Relaxed crystal structures

Sc3Ni2Zn3 (P-62m), relaxed in r2SCAN:
{"group": "P-62m", "cell": {"a": 6.737, "c": 3.35}, "sites": [["Sc", "3f", 0.4157, 0, 0], ["Ni", "2d", "1/3", "2/3", 0.5], ["Zn", "3g", 0.7686, 0, 0.5]]}

Sc3Ni2Zn3 (Cmcm), relaxed in r2SCAN:
{"group": "Cmcm", "cell": {"a": 4.109, "b": 9.19, "c": 13.998}, "sites": [["Sc", "8f", 0, 0.4243, 0.1072], ["Sc", "4c", 0, 0.144, 0.25], ["Ni", "8f", 0, 0.7126, 0.1062], ["Zn", "8f", 0, 0.1265, 0.0388], ["Zn", "4c", 0, 0.8483, 0.25]]}

Sc3Ni2Al3 (P-62m), relaxed in r2SCAN:
{"group": "P-62m", "cell": {"a": 6.914, "c": 3.292}, "sites": [["Sc", "3f", 0.4191, 0, 0], ["Ni", "2d", "1/3", "2/3", 0.5], ["Al", "3g", 0.7657, 0, 0.5]]}

ScMgMo (P4/nmm), relaxed in r2SCAN:
{"group": "P4/nmm", "origin": 2, "cell": {"a": 3.221, "c": 11.75}, "sites": [["Sc", "2c", 0.25, 0.25, 0.2108], ["Mg", "2c", 0.25, 0.25, 0.5901], ["Mo", "2c", 0.25, 0.25, 0.9414]]}

ScMgNb (P4/nmm), relaxed in r2SCAN:
{"group": "P4/nmm", "origin": 2, "cell": {"a": 3.427, "c": 11.072}, "sites": [["Sc", "2c", 0.25, 0.25, 0.2219], ["Mg", "2c", 0.25, 0.25, 0.5846], ["Nb", "2c", 0.25, 0.25, 0.9401]]}

Sc3Au4Zn2 (Amm2), relaxed in r2SCAN:
{"group": "Amm2", "cell": {"a": 3.441, "b": 12.7, "c": 7.566}, "sites": [["Sc", "2a", 0, 0, 0], ["Sc", "4d", 0, 0.1853, 0.3848], ["Au", "2a", 0, 0, 0.6151], ["Au", "2b", 0.5, 0, 0.3071], ["Au", "4e", 0.5, 0.1764, 0.0756], ["Zn", "4e", 0.5, 0.1379, 0.7325]]}

Sc3Au4Zn2 (I4/mmm), relaxed in r2SCAN:
{"group": "I4/mmm", "cell": {"a": 3.53, "c": 25.818}, "sites": [["Sc", "2a", 0, 0, 0], ["Sc", "4e", 0, 0, 0.3311], ["Zn", "4e", 0, 0, 0.1094], ["Au", "4e", 0, 0, 0.2185], ["Au", "4e", 0, 0, 0.4412]]}

Sc2CoGe2 (C2/m), relaxed in r2SCAN:
{"group": "C2/m", "cell": {"a": 9.941, "b": 4.045, "c": 9.596, "beta": 118.3}, "sites": [["Sc", "4i", 0.0066, 0, 0.333], ["Sc", "4i", 0.1815, 0, 0.1046], ["Co", "4i", 0.2756, 0, 0.6312], ["Ge", "4i", 0.3514, 0, 0.4261], ["Ge", "4i", 0.4808, 0, 0.1257]]}

Sc6FeAs2 (P-62m), relaxed in r2SCAN:
{"group": "P-62m", "cell": {"a": 7.317, "c": 3.876}, "sites": [["Sc", "3f", 0.4022, 0, 0], ["Sc", "3g", 0.7546, 0, 0.5], ["Fe", "1a", 0, 0, 0], ["As", "2d", "1/3", "2/3", 0.5]]}

Sc6FeAs2 (P-62m), relaxed in PBEsol:
{"group": "P-62m", "cell": {"a": 7.235, "c": 3.768}, "sites": [["Sc", "3f", 0.4035, 0, 0], ["Sc", "3g", 0.7593, 0, 0.5], ["Fe", "1a", 0, 0, 0], ["As", "2d", "1/3", "2/3", 0.5]]}
